Relaxed structures: P4/mcc NbTe4(100) on P21/c HfO2(11-1)

2 cells of NbTe4(100) on 2 of HfO2(11-1), with [001] along [101]; the film is strained by −0.2% and −3.2% in the plane and +0.5% along its normal. The learned potential PET-MAD placed the film on the substrate, for up to three pairs of terminations. DFT then relaxed up to 6 Å on each side of the interface, with the rest of the substrate held and the rest of the film rigid, and the same atoms of each slab alone.

The interface (48 Hf, 8 Nb, 96 O and 32 Te atoms), relaxed in r2SCAN+rVV10:
184
Lattice="6.7011 0 0 -0.268 13.0119 0 0 0 44.8" pbc="T T F"
O 4.355 2.137 6.91
O 0.871 8.643 6.91
O 1.393 1.304 7.356
O 4.61 7.81 7.356
O 6.086 4.485 7.455
O 2.601 10.991 7.455
Hf 6.097 2.254 7.805
Hf 2.613 8.76 7.805
O 5.948 0.157 7.86
O 2.463 6.662 7.86
O 3.078 4.288 8.018
O 6.294 10.794 8.018
Hf 4.458 5.872 8.079
Hf 0.974 12.378 8.079
Hf 2.988 2.244 8.341
Hf 6.205 8.75 8.341
Hf 1.156 5.16 8.366
Hf 4.373 11.666 8.366
O 3.2 0.106 8.864
O 6.416 6.612 8.864
O 1.008 3.191 9.068
O 4.224 9.697 9.068
O 4.912 2.403 9.4
O 1.428 8.909 9.4
O 4.22 6.134 10.041
O 0.735 12.64 10.041
O 1.455 5.437 10.423
O 4.672 11.943 10.423
O 2.738 2.02 10.64
O 5.955 8.526 10.64
Hf 6.169 6.36 10.964
Hf 2.684 12.866 10.964
O 5.993 4.32 11.12
O 2.509 10.826 11.12
Hf 1.229 3.392 11.204
Hf 4.445 9.898 11.204
Hf 4.686 2.76 11.393
Hf 1.202 9.266 11.393
O 6.627 1.845 11.507
O 3.143 8.351 11.507
Hf 2.943 6.339 11.67
Hf 6.16 12.845 11.67
O 3.189 4.167 11.969
O 6.406 10.673 11.969
O 4.451 0.744 12.178
O 0.967 7.249 12.178
O 4.879 6.458 12.548
O 1.394 12.964 12.548
O 1.018 3.814 13.217
O 4.235 10.32 13.217
O 4.93 3.023 13.588
O 1.446 9.529 13.588
O 2.709 6.116 13.797
O 5.926 12.622 13.797
Hf 2.956 3.932 14.106
Hf 6.173 10.438 14.106
O 2.761 1.908 14.247
O 5.977 8.414 14.247
Hf 4.698 1.02 14.366
Hf 1.214 7.525 14.366
Hf 1.467 0.35 14.538
Hf 4.683 6.856 14.538
O -0.08 5.967 14.657
O 3.136 12.473 14.657
Hf 6.426 3.943 14.798
Hf 2.941 10.449 14.798
O -0.029 1.759 15.107
O 3.188 8.265 15.107
O 4.452 4.853 15.316
O 0.967 11.358 15.316
O 1.662 4.062 15.687
O 4.879 10.568 15.687
O 4.503 1.417 16.356
O 1.018 7.923 16.356
O 1.714 0.626 16.726
O 4.93 7.132 16.726
O 6.194 3.72 16.935
O 2.709 10.225 16.935
Hf 6.441 1.535 17.245
Hf 2.956 8.041 17.245
O 2.761 6.017 17.385
O 5.977 12.523 17.385
Hf 4.698 5.129 17.505
Hf 1.214 11.635 17.505
Hf 1.467 4.459 17.676
Hf 4.683 10.965 17.676
O 3.404 3.57 17.796
O -0.08 10.076 17.796
Hf 3.209 1.546 17.936
Hf 6.426 8.052 17.936
O -0.029 5.868 18.245
O 3.188 12.374 18.245
O 1.235 2.456 18.454
O 4.452 8.962 18.454
O 5.147 1.665 18.825
O 1.662 8.171 18.825
O 4.503 5.526 19.494
O 1.018 12.032 19.494
O 1.705 4.747 19.865
O 4.921 11.255 19.863
O 2.975 1.314 20.077
O 6.191 7.817 20.076
Hf 6.436 5.643 20.378
Hf 2.952 12.15 20.375
O 6.23 3.629 20.507
O 2.745 10.135 20.498
Hf 1.477 2.725 20.639
Hf 4.692 9.229 20.632
Hf 4.935 2.089 20.836
Hf 1.451 8.596 20.83
O 0.179 1.167 20.94
O 3.396 7.671 20.935
Hf 3.214 5.634 21.078
Hf 6.428 12.141 21.075
O 3.426 3.466 21.393
O -0.062 9.97 21.385
O 4.711 0.045 21.626
O 1.23 6.546 21.621
O 5.16 5.825 21.996
O 1.677 12.325 21.986
O 1.242 3.16 22.613
O 4.452 9.667 22.603
O 1.675 8.806 22.948
O 5.161 2.307 22.968
O 2.969 5.393 23.194
O 6.18 11.894 23.185
Hf 5.001 0.326 23.691
Hf 3.17 3.251 23.671
Hf 1.513 6.836 23.681
Hf 6.384 9.755 23.654
O 3.066 1.206 23.899
O 6.289 7.71 23.914
Hf 4.922 6.117 23.975
Hf 1.44 12.635 23.958
Hf 0.048 3.237 24.198
O 0.199 5.328 24.153
Hf 3.261 9.746 24.188
O 3.425 11.842 24.18
O 0.142 1.043 24.478
O 3.324 7.565 24.498
O 1.28 10.649 24.644
O 4.758 4.163 24.684
O 1.808 3.336 25.12
O 5.025 9.831 25.11
Te 5.095 0.88 27.085
Te 1.682 6.05 27.068
Te 5.062 7.333 27.063
Te 1.542 12.576 27.146
Te 5.055 4.61 28.236
Te 1.661 8.806 28.19
Te 4.9 11.113 28.235
Te 1.785 2.315 28.25
Nb 0.109 0.217 29.314
Nb 3.471 0.212 29.348
Nb 0.018 6.707 29.314
Nb 3.363 6.717 29.291
Te 1.704 4.563 30.247
Te 5.018 8.885 30.216
Te 1.535 11.041 30.234
Te 5.138 2.377 30.252
Te 1.783 1.172 31.481
Te 5.029 5.759 31.47
Te 1.69 7.685 31.471
Te 4.887 12.251 31.489
Te 5.154 1.243 33.632
Te 1.675 5.685 33.631
Te 5.02 7.749 33.632
Te 1.541 12.191 33.631
Te 1.8 2.374 34.884
Te 5.038 4.557 34.882
Te 1.666 8.88 34.884
Te 4.904 11.063 34.882
Nb 0.135 0.217 35.758
Nb 3.487 0.217 35.764
Nb 0.001 6.723 35.758
Nb 3.353 6.723 35.764
Te 5.144 2.297 36.9
Te 1.689 4.649 36.902
Te 5.01 8.803 36.9
Te 1.556 11.155 36.902
Te 1.805 0.842 38.001
Te 5.034 6.089 37.995
Te 1.671 7.348 38.001
Te 4.9 12.595 37.995

The strained slab of P4/mcc NbTe4(100) alone (8 Nb and 32 Te atoms), relaxed in r2SCAN+rVV10:
40
Lattice="6.7011 0 0 -0.268 13.0119 0 0 0 24" pbc="T T F"
Te 5.149 0.848 6.541
Te 1.675 6.083 6.538
Te 5.016 7.354 6.541
Te 1.542 12.589 6.538
Te 1.785 2.309 7.671
Te 5.04 4.615 7.672
Te 1.651 8.815 7.671
Te 4.906 11.121 7.672
Nb 0.129 0.21 8.766
Nb 3.479 0.211 8.77
Nb -0.005 6.716 8.766
Nb 3.345 6.716 8.77
Te 5.142 2.392 9.676
Te 1.682 4.539 9.675
Te 5.008 8.898 9.677
Te 1.548 11.045 9.675
Te 1.801 1.182 10.927
Te 5.021 5.746 10.923
Te 1.667 7.688 10.927
Te 4.888 12.252 10.923
Te 5.136 1.24 13.05
Te 1.657 5.683 13.049
Te 5.002 7.746 13.05
Te 1.523 12.189 13.049
Te 1.782 2.372 14.301
Te 5.02 4.555 14.3
Te 1.648 8.878 14.301
Te 4.886 11.061 14.3
Nb 0.117 0.215 15.175
Nb 3.469 0.214 15.181
Nb -0.017 6.721 15.175
Nb 3.335 6.72 15.181
Te 5.125 2.295 16.317
Te 1.671 4.646 16.32
Te 4.991 8.801 16.317
Te 1.537 11.152 16.32
Te 1.787 0.839 17.418
Te 5.016 6.086 17.413
Te 1.653 7.345 17.418
Te 4.882 12.592 17.413
